Relaxed structures: Fm-3m TiN(100) on F-43m InSb(100)

5 cells of TiN(100) on 2 of InSb(100), with [031] along [001]; the film is strained by −2.5% and −2.5% in the plane and +1.0% along its normal. The learned potential PET-MAD placed the film on the substrate, for up to three pairs of terminations. DFT then relaxed up to 6 Å on each side of the interface, with the rest of the substrate held and the rest of the film rigid, and the same atoms of each slab alone.

The interface (14 In, 30 N, 14 Sb and 30 Ti atoms), relaxed in r2SCAN+rVV10:
88
Lattice="4.6157 4.6157 0 -4.6157 4.6157 0 0 0 48" pbc="T T F"
Sb -0.364 2.307 7.349
In -2.288 6.902 7.373
Sb 0.401 6.923 7.351
In -4.61 4.614 9.045
In 0.002 4.613 9.044
Sb -2.303 4.629 10.703
Sb 2.312 4.602 10.7
In -2.308 2.308 12.316
In 2.308 2.308 12.316
Sb 0 2.308 13.948
Sb 0 6.923 13.948
In 0 0 15.579
In 0 4.616 15.579
Sb -2.308 4.616 17.211
Sb 2.308 4.616 17.211
In -2.308 2.308 18.843
In 2.308 2.308 18.843
Sb 0 2.308 20.475
Sb 0 6.923 20.475
In 0 0 22.107
In 0 4.616 22.107
Sb -2.257 4.563 23.74
Sb 2.257 4.684 23.736
In 2.302 2.319 25.277
In 2.299 6.93 25.525
Sb 0.107 1.59 26.954
Sb -0.12 7.679 26.955
In -0.025 4.629 27.078
Ti 0.448 1.435 29.914
N 2.307 2.344 29.893
N -0.472 3.277 29.914
N -3.223 4.192 29.892
N 3.222 5.112 29.892
N 0.472 6.026 29.917
Ti -0.449 7.868 29.914
Ti -2.308 2.344 30.014
Ti 1.395 4.186 30.018
Ti -1.395 5.118 30.017
N 0.463 1.424 32.01
N -2.308 2.344 32.013
N 1.386 4.195 32.014
N -1.386 5.109 32.014
N -0.463 7.881 32.01
Ti 2.308 2.344 32.059
Ti -0.456 3.259 32.058
Ti -3.246 4.202 32.051
Ti 3.246 5.102 32.051
Ti 0.455 6.046 32.059
Ti 0.46 1.419 34.132
Ti -2.308 2.344 34.126
Ti 1.387 4.186 34.129
Ti -1.387 5.119 34.129
Ti -0.46 7.885 34.131
N 2.308 2.344 34.195
N -0.462 3.268 34.196
N -3.231 4.19 34.194
N 3.231 5.114 34.194
N 0.463 6.036 34.197
N 0.463 1.42 36.286
N -2.307 2.343 36.286
Ti 2.308 2.345 36.319
Ti -0.461 3.269 36.319
Ti -3.231 4.192 36.319
N 1.386 4.19 36.286
N -1.384 5.113 36.286
Ti 3.231 5.115 36.319
Ti 0.462 6.038 36.319
N -0.461 7.882 36.286
Ti 0.459 1.42 38.411
Ti -2.31 2.343 38.411
N 2.307 2.343 38.434
N -0.462 3.266 38.434
N -3.232 4.189 38.434
Ti 1.382 4.19 38.411
Ti -1.387 5.113 38.411
N 3.23 5.112 38.434
N 0.461 6.035 38.434
Ti -0.464 7.882 38.411
Ti 2.307 2.343 40.439
Ti -0.463 3.267 40.439
Ti -3.232 4.19 40.439
Ti 3.23 5.113 40.439
Ti 0.461 6.036 40.439
N 0.461 1.421 40.65
N -2.308 2.344 40.65
N 1.384 4.191 40.65
N -1.385 5.114 40.65
N -0.462 7.883 40.65

The slab of F-43m InSb(100) alone (14 In and 14 Sb atoms), relaxed in r2SCAN+rVV10:
28
Lattice="4.6157 4.6157 0 -4.6157 4.6157 0 0 0 33.6" pbc="T T F"
Sb -0.364 2.307 6.93
Sb 0.401 6.923 6.932
In -2.288 6.902 6.955
In -4.61 4.614 8.627
In 0.002 4.613 8.625
Sb -2.303 4.629 10.284
Sb 2.312 4.602 10.281
In -2.308 2.308 11.897
In 2.308 2.308 11.897
Sb 0 2.308 13.529
Sb 0 6.923 13.529
In 0 0 15.161
In 0 4.616 15.161
Sb -2.308 4.616 16.793
Sb 2.308 4.616 16.793
In -2.308 2.308 18.424
In 2.308 2.308 18.424
Sb 0 2.308 20.056
Sb 0 6.923 20.056
In 0 0 21.688
In 0 4.616 21.688
Sb -2.3 4.616 23.319
Sb 2.299 4.616 23.319
In -2.308 2.308 24.975
In 2.308 2.308 24.975
Sb 0.001 1.927 26.707
Sb 0.001 7.307 26.706
In 0 4.618 26.808

The strained slab of Fm-3m TiN(100) alone (30 N and 30 Ti atoms), relaxed in r2SCAN+rVV10:
60
Lattice="4.6157 4.6157 0 -4.6157 4.6157 0 0 0 24" pbc="T T F"
N 2.31 2.349 6.601
N -0.459 3.272 6.601
N -3.229 4.195 6.601
N 3.233 5.118 6.601
N 0.464 6.041 6.601
Ti 0.464 1.425 6.798
Ti -2.306 2.349 6.798
Ti 1.387 4.195 6.798
Ti -1.383 5.118 6.798
Ti -0.459 7.887 6.798
N 0.464 1.426 8.784
N -2.306 2.349 8.783
Ti 2.31 2.349 8.832
Ti -0.459 3.272 8.832
Ti -3.229 4.195 8.832
N 1.387 4.195 8.784
N -1.382 5.118 8.783
Ti 3.233 5.118 8.832
Ti 0.464 6.041 8.832
N -0.459 7.888 8.784
Ti 0.464 1.425 10.883
Ti -2.306 2.349 10.883
Ti 1.387 4.195 10.883
Ti -1.383 5.118 10.883
Ti -0.459 7.887 10.883
N 2.31 2.349 10.96
N -0.459 3.272 10.961
N -3.229 4.195 10.961
N 3.233 5.118 10.961
N 0.464 6.041 10.96
N 0.465 1.424 13.053
N -2.305 2.347 13.053
Ti 2.31 2.349 13.085
Ti -0.459 3.272 13.085
Ti -3.229 4.196 13.085
N 1.388 4.194 13.053
N -1.382 5.117 13.053
Ti 3.233 5.119 13.085
Ti 0.464 6.042 13.085
N -0.459 7.886 13.053
Ti 0.461 1.424 15.177
Ti -2.308 2.347 15.177
N 2.309 2.347 15.2
N -0.46 3.27 15.2
N -3.23 4.193 15.2
Ti 1.384 4.194 15.177
Ti -1.385 5.117 15.177
N 3.232 5.116 15.2
N 0.463 6.039 15.2
Ti -0.462 7.886 15.177
Ti 2.309 2.347 17.205
Ti -0.461 3.271 17.205
Ti -3.23 4.194 17.205
Ti 3.232 5.117 17.205
Ti 0.463 6.04 17.205
N 0.463 1.425 17.416
N -2.307 2.348 17.416
N 1.386 4.195 17.416
N -1.383 5.118 17.416
N -0.46 7.887 17.416

The interface (14 In, 30 N, 14 Sb and 30 Ti atoms), relaxed in r2SCAN+rVV10:
88
Lattice="4.6157 4.6157 0 -4.6157 4.6157 0 0 0 50.4" pbc="T T F"
Sb 0.006 2.305 7.56
In 0.005 0.554 9.667
In 0.006 4.045 9.671
Sb -2.301 4.619 11.196
Sb 2.311 4.62 11.198
In -2.288 6.929 12.856
In 2.287 6.929 12.855
Sb 0 2.308 14.478
Sb 0 6.923 14.478
In 0 0 16.11
In 0 4.616 16.11
Sb -2.308 4.616 17.742
Sb 2.308 4.616 17.742
In -2.308 2.308 19.374
In 2.308 2.308 19.374
Sb 0 2.308 21.006
Sb 0 6.923 21.006
In 0 0 22.638
In 0 4.616 22.638
Sb -2.308 4.616 24.269
Sb 2.308 4.616 24.269
In -2.268 2.324 25.864
In 2.243 2.301 25.931
Sb 0.023 6.792 27.396
Sb -0.1 2.224 27.721
In 1.099 4.837 29.228
In -0.098 8.961 29.224
Sb -1.767 3.889 29.51
N -0.843 0.874 32.123
Ti -1.761 2.688 32.112
Ti 1.94 4.542 32.149
Ti -0.832 5.45 32.141
N 1.005 6.397 32.088
N -1.762 7.304 32.076
Ti 0.082 8.25 32.11
Ti 1.012 1.781 32.218
N 0.106 3.606 32.172
N -2.693 4.559 32.172
N 1.013 1.776 34.218
N -1.759 2.699 34.225
N 1.929 4.544 34.214
N -0.839 5.47 34.208
N 0.084 8.239 34.215
Ti -0.849 0.856 34.268
Ti 0.084 3.625 34.263
Ti -2.689 4.529 34.261
Ti 1.01 6.397 34.251
Ti -1.743 7.319 34.255
Ti 1.006 1.777 36.346
Ti 1.932 4.549 36.341
Ti -0.836 5.468 36.341
Ti 0.08 8.242 36.347
N -0.84 0.856 36.402
Ti -1.768 2.704 36.36
N 0.082 3.625 36.403
N -2.686 4.548 36.401
N 1.005 6.394 36.397
N -1.763 7.316 36.397
Ti -0.84 0.856 38.528
N 1.007 1.777 38.495
N -1.762 2.7 38.495
Ti 0.083 3.625 38.528
Ti -2.686 4.549 38.528
N 1.93 4.547 38.495
N -0.839 5.47 38.495
Ti 1.006 6.395 38.528
Ti -1.763 7.318 38.528
N 0.084 8.239 38.495
N -0.841 0.853 40.642
Ti 1.004 1.777 40.619
Ti -1.766 2.7 40.619
N 0.082 3.623 40.642
N -2.687 4.546 40.642
Ti 1.927 4.546 40.619
Ti -0.843 5.47 40.619
N 1.006 6.392 40.642
N -1.764 7.315 40.642
Ti 0.081 8.239 40.619
Ti -0.841 0.854 42.647
Ti 0.082 3.623 42.647
Ti -2.687 4.547 42.647
Ti 1.005 6.393 42.647
Ti -1.764 7.316 42.647
N 1.005 1.778 42.859
N -1.764 2.701 42.859
N 1.929 4.548 42.859
N -0.841 5.471 42.859
N 0.082 8.24 42.859

The slab of F-43m InSb(100) alone (14 In and 14 Sb atoms), relaxed in r2SCAN+rVV10:
28
Lattice="4.6157 4.6157 0 -4.6157 4.6157 0 0 0 38.4" pbc="T T F"
Sb 0.006 2.305 7.39
In 0.005 0.554 9.498
In 0.006 4.045 9.502
Sb -2.301 4.619 11.026
Sb 2.311 4.62 11.028
In -2.288 6.929 12.687
In 2.287 6.929 12.685
Sb 0 2.308 14.308
Sb 0 6.923 14.308
In 0 0 15.94
In 0 4.616 15.94
Sb -2.308 4.616 17.572
Sb 2.308 4.616 17.572
In -2.308 2.308 19.204
In 2.308 2.308 19.204
Sb 0 2.308 20.836
Sb 0 6.923 20.836
In 0 0 22.468
In 0 4.616 22.468
Sb -2.308 4.616 24.1
Sb 2.308 4.616 24.1
In 2.303 2.315 25.695
In 2.307 6.904 25.774
Sb 0.053 2.422 27.385
Sb -0.058 7.036 27.381
In -4.043 4.75 28.939
In -0.582 4.755 28.942
Sb -2.313 3.911 30.855
